Relaxed structures from a DFT study of Si on Ga's site at the perfect basal screw dislocation in GaN (P63mc)

They can include metastable forms and reference structures, such as a clean host or a free molecule. Learned potentials proposed many of the starting structures, and made any amorphous part.

The defect in the dipole's cell (Ga287N288Si), relaxed in r2SCAN:
576
Lattice="16.6421 -15.5336 1.5917 16.5744 15.5336 -1.592 0 0 12.7345" pbc="T T T"
N 23.269 7.44 -0.691
Ga 10.364 8.084 -0.63
N 12.204 7.455 -0.476
Ga 21.433 8.093 -0.519
N 21.436 10.044 -0.497
Ga 12.21 10.664 -0.491
N 21.437 4.862 -0.413
Ga 12.219 5.5 -0.417
N 17.738 7.459 -0.41
Ga 15.898 8.092 -0.401
N 15.899 10.042 -0.403
Ga 17.739 10.681 -0.398
Ga 21.415 2.911 -0.255
N 15.905 4.865 -0.315
Ga 17.74 5.51 -0.327
N 17.731 12.631 -0.323
Ga 15.894 13.267 -0.298
N 12.205 2.263 -0.185
N 17.725 2.274 -0.139
Ga 15.892 2.916 -0.147
N 15.93 -0.318 0.137
Ga 17.755 0.329 0.114
N 21.446 -0.322 0.206
Ga 12.24 0.317 0.181
N 3.859 2.276 0.21
Ga 29.743 2.912 0.194
N 17.776 -2.903 0.327
Ga 15.932 -2.268 0.301
Ga 23.26 0.318 0.297
N 25.999 2.218 0.343
N 12.248 -2.918 0.39
Ga 21.46 -2.263 0.409
N 10.43 -0.324 0.377
N 23.362 -2.858 0.525
Ga 10.414 -2.268 0.532
Ga 7.61 2.902 0.563
N 7.613 4.855 0.615
Ga 26.049 5.486 0.624
N 10.405 -5.5 0.652
Ga 23.315 -4.863 0.653
N 27.003 -5.484 0.929
Ga 6.701 -4.847 0.936
N 9.43 7.45 0.949
Ga 24.202 8.086 0.879
N 6.69 -2.893 0.963
Ga 24.217 2.885 1.014
N 24.219 4.835 0.969
Ga 9.443 5.491 0.965
Ga 27.012 -2.265 1.078
N 20.502 7.457 1.085
Ga 13.135 8.086 1.123
N 13.133 10.036 1.107
Ga 20.505 10.68 1.111
N 28.832 -2.921 1.193
Ga 4.854 -2.27 1.174
N 27.047 -0.337 1.241
N 9.393 2.249 1.243
N 13.147 4.861 1.197
Ga 20.504 5.508 1.179
N 14.974 7.454 1.191
Ga 18.663 8.095 1.174
N 18.664 10.045 1.184
Ga 14.975 10.674 1.19
Ga 6.644 0.351 1.317
N 18.666 4.871 1.27
Ga 14.982 5.503 1.263
N 14.967 12.624 1.276
Ga 18.657 13.269 1.277
N 4.837 -0.318 1.391
Ga 28.857 0.318 1.42
N 20.473 2.272 1.378
Ga 13.135 2.912 1.397
Ga 18.647 2.923 1.429
N 32.535 -0.318 1.458
Ga 1.148 0.329 1.482
N 14.969 2.27 1.459
N 15 -13.263 1.725
N 18.689 -0.318 1.731
Ga 15 0.322 1.711
Ga 20.508 0.342 1.749
Ga 18.679 -12.611 1.753
N 13.177 -0.323 1.788
N 28.811 2.26 1.776
Ga 4.794 2.927 1.841
N 18.697 -10.659 1.914
Ga 15.014 -10.031 1.921
N 15.013 -2.909 1.909
Ga 18.703 -2.266 1.908
Ga 26.985 2.903 1.94
N 13.179 -10.676 1.986
Ga 20.534 -10.021 2.001
N 15.009 -8.08 1.994
Ga 18.694 -7.439 2.011
N 18.703 -5.486 2.001
Ga 15.01 -4.859 1.995
N 20.559 -2.901 2.005
Ga 13.172 -2.272 1.955
N 24.295 -0.316 2.042
Ga 9.445 0.318 1.96
N 6.589 2.244 2.027
N 20.535 -8.068 2.098
Ga 13.167 -7.448 2.06
N 13.173 -5.499 2.075
Ga 20.541 -4.857 2.08
N 9.464 -8.095 2.232
N 9.464 -2.906 2.166
Ga 24.261 -2.247 2.245
N 26.994 4.845 2.174
Ga 6.663 5.489 2.196
Ga 24.234 -7.45 2.304
N 24.237 -5.483 2.269
Ga 9.473 -4.856 2.257
N 7.634 -5.494 2.505
Ga 26.08 -4.864 2.522
Ga 7.641 -2.256 2.545
N 23.27 7.44 2.491
N 26.067 -2.914 2.61
N 10.388 4.854 2.597
Ga 23.272 5.486 2.573
Ga 10.366 8.08 2.557
N 23.196 2.238 2.74
N 12.206 7.451 2.708
Ga 21.433 8.091 2.662
N 21.435 10.043 2.686
Ga 12.211 10.666 2.696
N 3.92 -2.901 2.765
Ga 29.774 -2.272 2.822
N 7.687 -0.312 2.756
Ga 26.055 0.323 2.838
Ga 10.377 2.907 2.832
N 21.43 4.876 2.772
Ga 12.22 5.499 2.766
N 17.738 7.459 2.773
Ga 15.898 8.091 2.782
N 15.898 10.042 2.78
Ga 17.738 10.681 2.785
Ga 21.402 2.928 2.931
N 15.905 4.865 2.868
Ga 17.741 5.51 2.856
N 17.731 12.631 2.86
Ga 15.893 13.266 2.886
N 2.076 -0.315 3.048
N 29.785 -0.326 2.995
Ga 3.901 0.34 3.032
N 12.205 2.263 2.998
N 17.725 2.274 3.043
Ga 15.892 2.916 3.035
Ga 31.611 0.323 3.069
N 17.756 -13.258 3.323
Ga 15.925 -12.618 3.331
N 15.931 -0.319 3.32
Ga 17.756 0.329 3.296
N 21.445 -0.319 3.391
Ga 12.24 0.317 3.364
N 3.859 2.277 3.393
Ga 29.744 2.913 3.378
N 15.937 -10.668 3.5
Ga 17.773 -10.025 3.512
N 17.782 -2.903 3.508
Ga 15.936 -2.268 3.483
Ga 23.248 0.358 3.47
N 26.001 2.245 3.53
N 21.463 -10.654 3.595
Ga 12.252 -10.035 3.6
N 17.772 -8.074 3.596
Ga 15.931 -7.442 3.585
N 15.937 -5.492 3.588
Ga 17.775 -4.854 3.585
N 12.249 -2.918 3.574
Ga 21.464 -2.265 3.613
N 10.43 -0.324 3.561
N 12.24 -8.085 3.659
Ga 21.464 -7.444 3.707
N 21.47 -5.488 3.687
Ga 12.245 -4.865 3.672
Ga 10.414 -2.268 3.716
Ga 7.609 2.903 3.746
Ga 10.399 -7.45 3.809
N 10.405 -5.5 3.835
Ga 23.306 -4.852 3.848
N 23.301 -2.894 3.81
N 7.612 4.856 3.798
Ga 26.052 5.492 3.808
N 23.303 -8.085 3.875
N 27.01 -5.5 4.122
Ga 6.7 -4.848 4.119
N 6.689 -2.893 4.147
Ga 9.443 5.489 4.149
N 9.43 7.444 4.135
Ga 24.202 8.086 4.061
Ga 24.219 2.909 4.197
N 24.221 4.854 4.156
Ga 27.024 -2.268 4.251
N 20.5 7.463 4.27
Ga 13.136 8.085 4.307
N 13.136 10.035 4.293
Ga 20.504 10.681 4.294
N 28.851 -2.92 4.387
Ga 4.853 -2.27 4.358
N 27.039 -0.327 4.411
N 9.393 2.25 4.427
N 13.147 4.86 4.381
Ga 14.982 5.503 4.446
Ga 20.5 5.516 4.364
N 14.975 7.454 4.374
Ga 18.661 8.097 4.358
N 18.662 10.047 4.368
Ga 14.976 10.675 4.374
Ga 6.644 0.351 4.501
N 18.663 4.873 4.454
N 14.972 12.624 4.463
Ga 18.655 13.268 4.462
N 4.837 -0.318 4.575
N 32.535 -0.318 4.643
Ga 28.852 0.319 4.601
N 14.969 2.27 4.642
N 20.466 2.276 4.564
Ga 13.135 2.912 4.58
Ga 18.643 2.925 4.613
Ga 1.148 0.329 4.666
N 15.001 -13.263 4.908
Ga 18.679 -12.611 4.937
N 18.685 -0.316 4.915
Ga 15 0.322 4.894
Ga 20.503 0.345 4.928
N 13.177 -0.323 4.971
N 28.812 2.262 4.96
Ga 4.794 2.927 5.025
N 18.697 -10.66 5.098
Ga 15.015 -10.03 5.105
N 15.017 -2.909 5.092
Ga 13.174 -2.272 5.138
Ga 18.697 -2.265 5.097
Ga 9.445 0.319 5.143
Ga 26.988 2.909 5.123
N 13.18 -10.674 5.169
Ga 20.534 -10.021 5.186
N 15.009 -8.08 5.177
Ga 13.168 -7.447 5.244
Ga 18.694 -7.439 5.195
N 18.701 -5.487 5.187
Ga 15.011 -4.858 5.178
N 20.54 -2.901 5.206
N 24.299 -0.318 5.212
N 6.589 2.244 5.21
N 20.535 -8.07 5.284
N 13.174 -5.498 5.258
Ga 20.539 -4.855 5.263
N 9.464 -2.906 5.349
N 9.465 -8.091 5.415
Ga 9.472 -4.856 5.44
Ga 24.25 -2.257 5.433
N 26.996 4.851 5.359
Ga 6.664 5.49 5.38
Ga 24.236 -7.449 5.489
N 24.241 -5.488 5.462
N 7.634 -5.494 5.688
Ga 26.081 -4.86 5.703
Ga 7.64 -2.255 5.728
N 23.268 7.446 5.675
Ga 10.367 8.079 5.74
N 26.07 -2.91 5.795
N 10.388 4.853 5.781
Ga 23.27 5.495 5.758
Ga 21.431 8.095 5.847
N 3.919 -2.901 5.949
N 7.687 -0.312 5.94
N 23.193 2.245 5.921
Ga 12.22 5.498 5.95
N 12.207 7.45 5.892
N 21.435 10.046 5.87
Ga 12.211 10.667 5.879
Ga 29.78 -2.272 6.008
Ga 26.056 0.323 6.01
Ga 10.377 2.907 6.016
N 21.428 4.88 5.956
Ga 17.739 5.511 6.039
N 17.737 7.46 5.957
Ga 15.898 8.092 5.967
N 15.897 10.042 5.966
Ga 17.737 10.682 5.969
N 17.729 12.632 6.046
Ga 21.398 2.934 6.113
N 15.904 4.866 6.052
Ga 15.89 13.266 6.074
N 2.075 -0.315 6.233
N 29.783 -0.324 6.177
Ga 3.901 0.34 6.216
N 12.205 2.263 6.182
N 17.722 2.275 6.228
Ga 15.89 2.916 6.219
Ga 31.609 0.323 6.252
N 17.756 -13.258 6.506
Ga 15.926 -12.618 6.515
N 15.928 -0.319 6.505
Ga 12.24 0.317 6.547
Ga 17.752 0.329 6.478
N 21.444 -0.318 6.573
Ga 23.242 0.365 6.62
N 3.859 2.276 6.577
Ga 29.744 2.913 6.561
N 15.938 -10.668 6.683
Ga 17.773 -10.025 6.695
N 17.781 -2.903 6.7
Ga 15.935 -2.268 6.67
N 10.431 -0.324 6.744
N 26.001 2.247 6.712
N 21.463 -10.653 6.779
Ga 12.254 -10.032 6.785
N 12.241 -8.083 6.843
N 17.773 -8.073 6.78
Ga 15.931 -7.442 6.769
N 15.938 -5.491 6.773
Ga 17.775 -4.854 6.77
N 12.249 -2.918 6.756
Ga 21.468 -2.267 6.8
Ga 21.466 -7.442 6.889
N 21.473 -5.486 6.871
Ga 12.245 -4.865 6.855
Ga 10.414 -2.268 6.899
Ga 7.61 2.902 6.929
Ga 10.4 -7.449 6.993
N 10.405 -5.498 7.019
Ga 23.309 -4.848 7.035
N 23.307 -2.889 7.04
N 7.613 4.855 6.981
Ga 26.053 5.495 6.991
N 23.304 -8.084 7.061
Ga 24.202 8.088 7.246
N 27.012 -5.501 7.307
Ga 6.701 -4.847 7.302
N 6.69 -2.893 7.33
N 24.221 4.857 7.339
Ga 9.443 5.489 7.333
N 9.43 7.448 7.319
Ga 27.026 -2.266 7.422
Ga 24.223 2.914 7.373
Ga 4.853 -2.27 7.541
Ga 20.498 5.519 7.548
N 20.5 7.465 7.454
Ga 13.135 8.086 7.491
Ga 18.66 8.098 7.542
N 13.133 10.037 7.479
Ga 20.504 10.681 7.479
N 28.851 -2.92 7.572
N 27.036 -0.324 7.593
N 9.393 2.249 7.61
N 13.147 4.86 7.565
N 18.663 4.875 7.637
Ga 14.982 5.503 7.63
N 14.975 7.455 7.559
N 18.662 10.047 7.552
Ga 14.974 10.675 7.56
Ga 18.657 13.269 7.645
Ga 6.644 0.351 7.684
N 20.464 2.277 7.747
N 14.962 12.625 7.651
N 4.836 -0.318 7.759
N 32.532 -0.318 7.828
Ga 28.85 0.319 7.783
N 14.969 2.271 7.827
Ga 13.135 2.912 7.765
Ga 18.639 2.926 7.796
Ga 1.147 0.329 7.85
N 15.001 -13.263 8.092
Ga 18.679 -12.611 8.121
N 18.682 -0.318 8.098
Ga 14.999 0.322 8.078
Ga 20.493 0.346 8.103
N 28.812 2.261 8.143
N 13.176 -0.323 8.155
Ga 4.794 2.926 8.209
N 18.698 -10.659 8.281
Ga 15.015 -10.03 8.289
N 15.012 -2.909 8.275
Ga 13.171 -2.272 8.322
Ga 18.702 -2.267 8.286
Ga 9.445 0.318 8.327
Ga 26.987 2.91 8.305
N 13.18 -10.674 8.353
Ga 20.534 -10.019 8.37
N 15.009 -8.08 8.361
Ga 13.168 -7.447 8.428
Ga 18.695 -7.438 8.379
N 13.173 -5.498 8.442
N 18.705 -5.485 8.372
Ga 15.01 -4.858 8.362
Ga 20.544 -4.854 8.447
N 20.559 -2.899 8.406
N 24.306 -0.316 8.41
N 6.589 2.244 8.393
N 20.537 -8.066 8.469
N 9.464 -2.906 8.532
N 26.995 4.849 8.543
N 9.465 -8.089 8.599
Ga 9.473 -4.856 8.624
Ga 24.272 -2.248 8.636
Ga 6.663 5.485 8.561
Ga 24.236 -7.447 8.674
N 24.24 -5.478 8.656
N 7.634 -5.492 8.872
Ga 26.086 -4.861 8.882
Ga 7.64 -2.256 8.912
Ga 23.271 5.492 8.943
N 23.269 7.444 8.86
Ga 10.366 8.08 8.924
N 26.077 -2.91 8.971
N 10.389 4.852 8.964
Ga 21.432 8.093 9.032
N 3.919 -2.901 9.133
N 7.687 -0.312 9.123
N 23.188 2.256 9.099
N 21.427 4.883 9.138
Ga 12.22 5.499 9.133
N 12.205 7.452 9.075
N 17.738 7.46 9.141
N 15.898 10.042 9.149
N 21.435 10.045 9.054
Ga 12.207 10.666 9.065
Ga 29.766 -2.274 9.197
Ga 26.059 0.329 9.192
Ga 10.377 2.905 9.199
N 15.905 4.866 9.236
Ga 17.74 5.511 9.225
Ga 15.898 8.092 9.15
Ga 17.738 10.681 9.153
N 17.73 12.632 9.229
Ga 21.39 2.941 9.296
Ga 15.893 13.267 9.255
N 2.075 -0.315 9.416
N 29.777 -0.326 9.364
Ga 3.901 0.34 9.399
Ga 31.605 0.322 9.436
N 12.205 2.263 9.366
N 17.724 2.275 9.413
Ga 15.891 2.916 9.404
N 17.756 -13.258 9.69
Ga 15.925 -12.618 9.699
N 15.929 -0.318 9.688
Ga 12.24 0.317 9.731
Ga 17.753 0.331 9.665
Ga 23.197 0.386 9.747
Ga 29.743 2.913 9.745
N 21.435 -0.326 9.756
N 3.859 2.276 9.76
N 15.937 -10.668 9.867
Ga 17.773 -10.025 9.879
N 12.248 -2.918 9.941
N 17.773 -2.903 9.878
Ga 15.93 -2.267 9.851
N 10.43 -0.324 9.928
N 25.999 2.242 9.895
N 21.462 -10.655 9.962
Ga 12.253 -10.033 9.968
N 12.24 -8.084 10.027
N 17.772 -8.074 9.963
Ga 15.93 -7.442 9.953
N 15.936 -5.492 9.956
Ga 12.244 -4.865 10.04
Ga 17.772 -4.854 9.952
Ga 21.48 -2.265 10.003
Ga 21.469 -7.439 10.073
N 21.487 -5.473 10.058
Ga 10.413 -2.268 10.083
Ga 7.609 2.902 10.113
N 23.303 -8.091 10.241
Ga 10.399 -7.45 10.178
N 10.405 -5.499 10.203
Ga 23.326 -4.857 10.239
N 7.612 4.855 10.165
Ga 26.052 5.488 10.177
N 23.396 -2.854 10.348
Ga 24.203 8.086 10.43
N 27.006 -5.493 10.495
Ga 6.701 -4.847 10.487
N 6.69 -2.893 10.514
N 24.22 4.845 10.523
Ga 9.445 5.484 10.517
N 9.433 7.441 10.502
Ga 26.997 -2.26 10.599
Ga 24.224 2.899 10.563
N 20.501 7.46 10.639
Ga 4.854 -2.269 10.725
N 13.147 4.862 10.749
Ga 20.502 5.513 10.736
N 14.975 7.454 10.742
Ga 13.136 8.085 10.673
Ga 18.662 8.096 10.726
N 13.136 10.035 10.659
N 18.663 10.046 10.736
Ga 14.976 10.675 10.742
Ga 20.505 10.681 10.662
N 28.819 -2.917 10.767
N 27.027 -0.324 10.784
N 9.393 2.25 10.794
N 18.665 4.872 10.822
Ga 14.982 5.503 10.814
N 14.965 12.625 10.83
Ga 18.657 13.269 10.828
N 4.837 -0.318 10.942
Ga 6.644 0.351 10.868
N 20.469 2.273 10.929
Ga 13.135 2.913 10.949
N 32.534 -0.318 11.01
Ga 1.147 0.329 11.033
Ga 28.847 0.32 10.969
N 14.969 2.271 11.011
Ga 18.644 2.924 10.982
N 15 -13.264 11.276
Ga 18.679 -12.611 11.304
N 13.177 -0.323 11.339
N 18.687 -0.316 11.282
Ga 14.999 0.323 11.262
Ga 20.504 0.346 11.303
N 28.81 2.26 11.327
Ga 4.793 2.926 11.392
N 13.179 -10.675 11.537
N 18.698 -10.658 11.465
Ga 15.014 -10.031 11.472
N 15.009 -8.08 11.545
Ga 15.009 -4.859 11.546
N 15.012 -2.909 11.46
Ga 13.171 -2.272 11.506
Ga 18.689 -2.265 11.46
Ga 9.445 0.319 11.511
Ga 26.983 2.897 11.494
Ga 20.535 -10.019 11.552
N 20.537 -8.065 11.649
Ga 13.167 -7.448 11.612
Ga 18.693 -7.44 11.562
N 13.173 -5.499 11.626
N 18.702 -5.487 11.553
Ga 20.536 -4.857 11.629
N 20.535 -2.904 11.565
N 6.589 2.245 11.577
N 9.464 -2.906 11.716
N 24.321 -0.518 11.687
N 26.993 4.841 11.729
Ga 6.662 5.483 11.749
N 9.465 -8.094 11.783
N 24.242 -5.519 11.833
Ga 9.472 -4.856 11.808
Si 24.254 -2.27 11.833
Ga 24.236 -7.474 11.856
N 7.634 -5.494 12.056
Ga 26.062 -4.873 12.062
N 25.92 -2.882 12.117
Ga 7.64 -2.255 12.095
N 10.389 4.852 12.149
Ga 23.274 5.488 12.126
N 3.92 -2.901 12.316
N 7.687 -0.312 12.307
N 23.213 2.183 12.277
Ga 29.773 -2.269 12.373
Ga 26.067 0.286 12.404
Ga 10.377 2.906 12.384
N 29.781 -0.323 12.544
N 2.076 -0.315 12.599
Ga 3.901 0.34 12.583
Ga 31.609 0.323 12.619
N 17.756 -13.258 12.873
Ga 15.925 -12.618 12.882
N 15.937 -10.668 13.051
N 21.461 -10.655 13.145
Ga 17.773 -10.025 13.063
N 17.772 -8.074 13.147
Ga 15.93 -7.443 13.136
N 15.936 -5.492 13.139
Ga 17.773 -4.854 13.136
Ga 12.251 -10.036 13.152
N 12.239 -8.086 13.21
N 21.479 -5.478 13.237
Ga 12.244 -4.865 13.223
Ga 21.467 -7.442 13.257
N 23.301 -8.093 13.429
Ga 10.398 -7.451 13.361
